Relaxed crystal structures

KSbF6 (P42/mcm), relaxed in r2SCAN:
{"group": "P4_2/mcm", "cell": {"a": 5.23, "c": 9.723}, "sites": [["K", "2d", 0.5, 0.5, 0.25], ["Sb", "2a", 0, 0, 0], ["F", "4i", 0.2571, 0.2571, 0], ["F", "8o", 0.1819, 0.1819, 0.3633]]}

CsBiF6 (R-3), relaxed in r2SCAN:
{"group": "R-3", "cell": {"a": 7.965, "c": 8.173}, "sites": [["Cs", "3b", 0, 0, 0.5], ["Bi", "3a", 0, 0, 0], ["F", "18f", 0.0493, 0.2229, 0.1456]]}

CsAsF6 (R-3), relaxed in r2SCAN:
{"group": "R-3", "cell": {"a": 7.708, "c": 7.915}, "sites": [["Cs", "3b", 0, 0, 0.5], ["As", "3a", 0, 0, 0], ["F", "18f", 0.0513, 0.204, 0.1279]]}

CsSbCl6 (R-3), relaxed in r2SCAN:
{"group": "R-3", "cell": {"a": 9.741, "c": 8.999}, "sites": [["Cs", "3b", 0, 0, 0.5], ["Sb", "3a", 0, 0, 0], ["Cl", "18f", 0.0536, 0.221, 0.1553]]}
